Relaxed structures from a DFT study of the reaction SiHCl3(g) → SiHCl2* + Cl* (dissociative adsorption) at the two atoms of one dimer (bare Si and bare Si) on otherwise H-covered Si(001)-2×1, with one Sb atom just under the site

They can include metastable forms and reference structures, such as a clean host or a free molecule. Learned potentials proposed many of the starting structures, and made any amorphous part.

A slab (Cl3H47SbSi112, net moment 1 μB), relaxed in r2SCAN+rVV10 with the first 64 atoms held:
163
Lattice="15.3748 0 0 0 15.3748 0 0 0 27.5" pbc="T T F"
H 1.922 0.789 6
H 5.766 0.789 6
H 9.609 0.789 6
H 13.453 0.789 6
H 1.922 3.055 6
H 5.766 3.055 6
H 9.609 3.055 6
H 13.453 3.055 6
H 1.922 4.633 6
H 5.766 4.633 6
H 9.609 4.633 6
H 13.453 4.633 6
H 1.922 6.899 6
H 5.766 6.899 6
H 9.609 6.899 6
H 13.453 6.899 6
H 1.922 8.476 6
H 5.766 8.476 6
H 9.609 8.476 6
H 13.453 8.476 6
H 1.922 10.742 6
H 5.766 10.742 6
H 9.609 10.742 6
H 13.453 10.742 6
H 1.922 12.32 6
H 5.766 12.32 6
H 9.609 12.32 6
H 13.453 12.32 6
H 1.922 14.586 6
H 5.766 14.586 6
H 9.609 14.586 6
H 13.453 14.586 6
Si 1.922 1.922 6.968
Si 5.766 1.922 6.968
Si 9.609 1.922 6.968
Si 13.453 1.922 6.968
Si 1.922 5.766 6.968
Si 5.766 5.766 6.968
Si 9.609 5.766 6.968
Si 13.453 5.766 6.968
Si 1.922 9.609 6.968
Si 5.766 9.609 6.968
Si 9.609 9.609 6.968
Si 13.453 9.609 6.968
Si 1.922 13.453 6.968
Si 5.766 13.453 6.968
Si 9.609 13.453 6.968
Si 13.453 13.453 6.968
Si 0 1.922 8.327
Si 3.844 1.922 8.327
Si 7.687 1.922 8.327
Si 11.531 1.922 8.327
Si 0 5.766 8.327
Si 3.844 5.766 8.327
Si 7.687 5.766 8.327
Si 11.531 5.766 8.327
Si 0 9.609 8.327
Si 3.844 9.609 8.327
Si 7.687 9.609 8.327
Si 11.531 9.609 8.327
Si 0 13.453 8.327
Si 3.844 13.453 8.327
Si 7.687 13.453 8.327
Si 11.531 13.453 8.327
Si 3.879 0 9.686
Si 7.656 0.001 9.685
Si 11.567 0 9.682
Si 15.346 0 9.682
Si 3.862 3.84 9.678
Si 7.652 3.844 9.68
Si 11.565 3.843 9.684
Si 15.333 3.844 9.684
Si 3.869 7.691 9.681
Si 7.661 7.684 9.691
Si 11.567 7.689 9.684
Si 15.338 7.688 9.685
Si 3.887 11.529 9.69
Si 7.657 11.532 9.685
Si 11.564 11.531 9.685
Si 15.346 11.531 9.683
Si 1.911 3.841 10.96
Si 9.605 3.829 10.955
Si 1.916 7.692 10.96
Si 9.62 7.708 10.968
Si 1.927 11.53 10.957
Si 9.61 11.524 10.958
Si 1.924 15.372 10.96
Si 9.613 15.371 10.955
Si 5.755 3.817 11.109
Si 13.448 3.85 11.135
Si 5.758 7.72 11.12
Si 13.452 7.691 11.132
Si 5.777 11.519 11.139
Si 13.457 11.531 11.122
Si 5.769 15.369 11.13
Si 13.458 15.372 11.119
Si 9.7 5.763 12.243
Si 1.92 1.92 12.276
Si 9.62 1.915 12.275
Si 1.885 5.766 12.27
Si 1.932 9.612 12.279
Si 9.607 9.619 12.3
Si 1.927 13.45 12.276
Si 9.613 13.449 12.266
Si 5.631 5.76 12.448
Si 5.762 1.916 12.539
Si 13.46 1.917 12.519
Si 13.442 5.775 12.543
Si 13.456 9.614 12.528
Si 5.774 13.447 12.532
Si 13.458 13.452 12.521
Si 5.812 9.611 12.573
Si 0.108 1.918 13.769
Si 3.729 1.919 13.775
Si 7.806 1.886 13.765
Si 11.438 1.912 13.762
Si 0.092 5.769 13.784
Si 3.68 5.764 13.77
Si 11.429 5.796 13.816
Si 7.846 9.548 13.841
Si 0.113 9.612 13.767
Si 3.751 9.613 13.767
Si 11.435 9.616 13.771
Si 0.112 13.449 13.766
Si 3.739 13.449 13.771
Si 7.808 13.438 13.765
Si 11.428 13.45 13.755
Sb 7.766 5.89 13.921
Si 10.697 7.729 14.94
Si 0.702 3.841 14.995
Si 3.11 3.837 14.994
Si 10.871 3.827 15.002
Si 0.729 7.693 14.987
Si 3.133 7.698 14.987
Si 0.72 11.53 14.992
Si 3.129 11.528 14.993
Si 8.417 11.525 14.986
Si 10.827 11.54 14.985
Si 8.419 15.349 14.986
Si 0.717 15.37 14.989
Si 3.125 15.369 14.991
Si 10.826 15.366 14.981
Si 8.473 3.705 15.085
Si 8.341 7.889 15.517
H 3.661 0 16.384
H 0.165 3.837 16.388
H 11.417 3.802 16.389
H 3.656 3.856 16.383
H 0.23 7.696 16.392
H 3.67 7.673 16.379
H 13.212 9.096 16.387
H 0.177 11.528 16.384
H 3.665 11.53 16.387
H 7.898 11.552 16.386
H 11.382 11.572 16.37
H 0.18 15.371 16.382
H 7.88 15.369 16.378
H 11.365 15.37 16.373
H 7.936 3.714 16.476
Cl 13.023 6.506 17.664
Si 12.998 8.543 17.73
Cl 11.222 9.181 18.477
Cl 14.494 9.182 18.952

A slab (Cl3H47SbSi112, net moment 1 μB), relaxed in r2SCAN+rVV10 with the first 64 atoms held:
163
Lattice="15.3748 0 0 0 15.3748 0 0 0 27.5" pbc="T T F"
H 1.922 0.789 6
H 5.766 0.789 6
H 9.609 0.789 6
H 13.453 0.789 6
H 1.922 3.055 6
H 5.766 3.055 6
H 9.609 3.055 6
H 13.453 3.055 6
H 1.922 4.633 6
H 5.766 4.633 6
H 9.609 4.633 6
H 13.453 4.633 6
H 1.922 6.899 6
H 5.766 6.899 6
H 9.609 6.899 6
H 13.453 6.899 6
H 1.922 8.476 6
H 5.766 8.476 6
H 9.609 8.476 6
H 13.453 8.476 6
H 1.922 10.742 6
H 5.766 10.742 6
H 9.609 10.742 6
H 13.453 10.742 6
H 1.922 12.32 6
H 5.766 12.32 6
H 9.609 12.32 6
H 13.453 12.32 6
H 1.922 14.586 6
H 5.766 14.586 6
H 9.609 14.586 6
H 13.453 14.586 6
Si 1.922 1.922 6.968
Si 5.766 1.922 6.968
Si 9.609 1.922 6.968
Si 13.453 1.922 6.968
Si 1.922 5.766 6.968
Si 5.766 5.766 6.968
Si 9.609 5.766 6.968
Si 13.453 5.766 6.968
Si 1.922 9.609 6.968
Si 5.766 9.609 6.968
Si 9.609 9.609 6.968
Si 13.453 9.609 6.968
Si 1.922 13.453 6.968
Si 5.766 13.453 6.968
Si 9.609 13.453 6.968
Si 13.453 13.453 6.968
Si 0 1.922 8.327
Si 3.844 1.922 8.327
Si 7.687 1.922 8.327
Si 11.531 1.922 8.327
Si 0 5.766 8.327
Si 3.844 5.766 8.327
Si 7.687 5.766 8.327
Si 11.531 5.766 8.327
Si 0 9.609 8.327
Si 3.844 9.609 8.327
Si 7.687 9.609 8.327
Si 11.531 9.609 8.327
Si 0 13.453 8.327
Si 3.844 13.453 8.327
Si 7.687 13.453 8.327
Si 11.531 13.453 8.327
Si 3.879 0.001 9.686
Si 7.657 0.001 9.685
Si 11.567 0 9.682
Si 15.346 -0.001 9.682
Si 3.862 3.84 9.678
Si 7.651 3.844 9.679
Si 11.564 3.843 9.684
Si 15.333 3.844 9.684
Si 3.869 7.691 9.681
Si 7.662 7.685 9.691
Si 11.567 7.689 9.683
Si 15.337 7.688 9.685
Si 3.886 11.529 9.69
Si 7.658 11.532 9.685
Si 11.564 11.531 9.685
Si 15.345 11.532 9.684
Si 1.911 3.84 10.958
Si 9.604 3.829 10.954
Si 1.916 7.693 10.96
Si 9.621 7.709 10.968
Si 1.927 11.53 10.957
Si 9.61 11.523 10.958
Si 1.924 15.372 10.96
Si 9.613 15.37 10.957
Si 5.755 3.816 11.108
Si 13.448 3.851 11.135
Si 5.758 7.719 11.119
Si 13.452 7.692 11.132
Si 5.777 11.519 11.137
Si 13.457 11.53 11.123
Si 5.769 15.37 11.13
Si 13.458 15.37 11.121
Si 9.7 5.763 12.24
Si 1.921 1.92 12.276
Si 9.619 1.916 12.276
Si 1.886 5.766 12.267
Si 1.929 9.612 12.28
Si 9.612 9.619 12.301
Si 9.615 13.448 12.267
Si 1.927 13.45 12.276
Si 5.632 5.759 12.448
Si 5.763 1.917 12.54
Si 13.461 1.917 12.518
Si 13.441 5.776 12.543
Si 13.456 9.614 12.531
Si 5.773 13.448 12.531
Si 13.457 13.451 12.525
Si 5.812 9.612 12.57
Si 0.109 1.918 13.769
Si 3.729 1.919 13.775
Si 7.807 1.888 13.768
Si 11.439 1.912 13.761
Si 0.094 5.77 13.781
Si 3.681 5.763 13.768
Si 11.426 5.799 13.811
Si 7.845 9.55 13.835
Si 0.112 9.612 13.771
Si 3.752 9.613 13.765
Si 11.437 9.614 13.776
Si 0.112 13.449 13.767
Si 3.74 13.449 13.769
Si 7.807 13.439 13.763
Si 11.427 13.447 13.761
Sb 7.767 5.891 13.921
Si 10.695 7.73 14.941
Si 0.702 3.841 14.994
Si 3.11 3.838 14.994
Si 10.875 3.829 14.999
Si 0.732 7.693 14.986
Si 3.135 7.698 14.985
Si 0.722 11.531 14.993
Si 3.131 11.528 14.991
Si 8.411 11.525 14.982
Si 10.821 11.536 14.991
Si 8.418 15.349 14.986
Si 0.717 15.37 14.988
Si 3.126 15.369 14.99
Si 10.826 15.367 14.982
Si 8.477 3.707 15.089
Si 8.34 7.892 15.511
H 3.662 0 16.384
H 11.363 -0.001 16.375
H 0.164 3.838 16.387
H 11.43 3.806 16.384
H 3.655 3.857 16.383
H 13.24 6.324 16.399
H 0.239 7.69 16.392
H 3.672 7.671 16.376
H 0.186 11.533 16.386
H 3.668 11.532 16.384
H 7.886 11.554 16.381
H 11.361 11.559 16.383
H 0.181 15.372 16.381
H 7.879 15.367 16.378
H 7.942 3.718 16.48
Cl 13.092 8.95 17.61
Si 13.008 6.919 17.722
Cl 11.197 6.346 18.439
Cl 14.456 6.267 18.993

A slab (Cl3H47SbSi112, net moment 1 μB), relaxed in r2SCAN+rVV10 with the first 64 atoms held:
163
Lattice="15.3748 0 0 0 15.3748 0 0 0 27.5" pbc="T T F"
H 1.922 0.789 6
H 5.766 0.789 6
H 9.609 0.789 6
H 13.453 0.789 6
H 1.922 3.055 6
H 5.766 3.055 6
H 9.609 3.055 6
H 13.453 3.055 6
H 1.922 4.633 6
H 5.766 4.633 6
H 9.609 4.633 6
H 13.453 4.633 6
H 1.922 6.899 6
H 5.766 6.899 6
H 9.609 6.899 6
H 13.453 6.899 6
H 1.922 8.476 6
H 5.766 8.476 6
H 9.609 8.476 6
H 13.453 8.476 6
H 1.922 10.742 6
H 5.766 10.742 6
H 9.609 10.742 6
H 13.453 10.742 6
H 1.922 12.32 6
H 5.766 12.32 6
H 9.609 12.32 6
H 13.453 12.32 6
H 1.922 14.586 6
H 5.766 14.586 6
H 9.609 14.586 6
H 13.453 14.586 6
Si 1.922 1.922 6.968
Si 5.766 1.922 6.968
Si 9.609 1.922 6.968
Si 13.453 1.922 6.968
Si 1.922 5.766 6.968
Si 5.766 5.766 6.968
Si 9.609 5.766 6.968
Si 13.453 5.766 6.968
Si 1.922 9.609 6.968
Si 5.766 9.609 6.968
Si 9.609 9.609 6.968
Si 13.453 9.609 6.968
Si 1.922 13.453 6.968
Si 5.766 13.453 6.968
Si 9.609 13.453 6.968
Si 13.453 13.453 6.968
Si 0 1.922 8.327
Si 3.844 1.922 8.327
Si 7.687 1.922 8.327
Si 11.531 1.922 8.327
Si 0 5.766 8.327
Si 3.844 5.766 8.327
Si 7.687 5.766 8.327
Si 11.531 5.766 8.327
Si 0 9.609 8.327
Si 3.844 9.609 8.327
Si 7.687 9.609 8.327
Si 11.531 9.609 8.327
Si 0 13.453 8.327
Si 3.844 13.453 8.327
Si 7.687 13.453 8.327
Si 11.531 13.453 8.327
Si 3.881 0.001 9.686
Si 7.66 0.001 9.686
Si 11.57 0 9.681
Si 15.347 -0.001 9.681
Si 3.86 3.84 9.677
Si 7.657 3.844 9.681
Si 11.569 3.842 9.682
Si 15.332 3.844 9.684
Si 3.86 7.691 9.68
Si 7.66 7.685 9.687
Si 11.566 7.689 9.689
Si 15.33 7.688 9.686
Si 3.881 11.529 9.689
Si 7.661 11.531 9.686
Si 11.569 11.532 9.684
Si 15.342 11.531 9.685
Si 1.91 3.84 10.958
Si 9.612 3.832 10.955
Si 1.908 7.693 10.961
Si 9.611 7.708 10.971
Si 1.923 11.528 10.959
Si 9.616 11.527 10.957
Si 1.925 15.372 10.958
Si 9.618 15.373 10.957
Si 5.756 3.812 11.104
Si 13.449 3.854 11.138
Si 5.756 7.718 11.108
Si 13.451 7.692 11.143
Si 5.775 11.526 11.132
Si 13.456 11.523 11.13
Si 5.772 15.372 11.129
Si 13.46 15.369 11.12
Si 9.73 5.764 12.244
Si 1.923 1.919 12.274
Si 9.63 1.917 12.277
Si 1.877 5.765 12.267
Si 1.917 9.612 12.283
Si 9.644 9.621 12.299
Si 1.927 13.451 12.274
Si 9.622 13.45 12.267
Si 5.606 5.761 12.432
Si 5.765 1.917 12.542
Si 13.464 1.916 12.515
Si 13.437 9.614 12.548
Si 13.458 13.45 12.522
Si 5.774 13.451 12.532
Si 13.428 5.772 12.553
Si 5.782 9.61 12.554
Si 0.111 1.917 13.766
Si 3.73 1.919 13.774
Si 7.815 1.886 13.764
Si 11.448 1.915 13.766
Si 0.086 5.769 13.782
Si 3.669 5.764 13.77
Si 11.424 5.858 13.843
Si 11.425 9.541 13.818
Si 0.102 9.61 13.779
Si 3.738 9.611 13.769
Si 7.827 9.637 13.787
Si 0.113 13.45 13.764
Si 11.432 13.439 13.763
Si 3.74 13.451 13.768
Si 7.811 13.452 13.759
Sb 7.755 5.82 13.89
Si 0.7 3.84 14.991
Si 3.108 3.835 14.993
Si 10.907 3.85 14.993
Si 0.716 7.689 14.997
Si 3.12 7.696 14.988
Si 0.722 11.533 14.992
Si 3.13 11.532 14.991
Si 10.843 11.514 14.985
Si 8.434 11.558 14.991
Si 0.718 15.37 14.986
Si 3.126 15.369 14.99
Si 8.429 15.353 14.987
Si 10.836 15.364 14.982
Si 8.513 3.681 15.099
Si 8.689 7.889 15.111
Si 11.066 7.712 15.295
H 3.663 0 16.383
H 0.171 3.823 16.386
H 11.434 3.819 16.389
H 3.656 3.857 16.381
H 0.221 7.677 16.399
H 3.673 7.668 16.375
H 3.669 11.533 16.383
H 0.198 11.555 16.388
H 7.886 11.559 16.38
H 11.351 11.562 16.387
H 0.182 15.372 16.38
H 7.884 15.37 16.377
H 11.368 15.37 16.377
H 7.955 3.711 16.481
Cl 13.558 9.55 17.622
Cl 13.448 6.231 18.023
H 11.257 8.056 18.556
Si 12.716 8.018 18.667
Cl 13.237 8.242 20.624
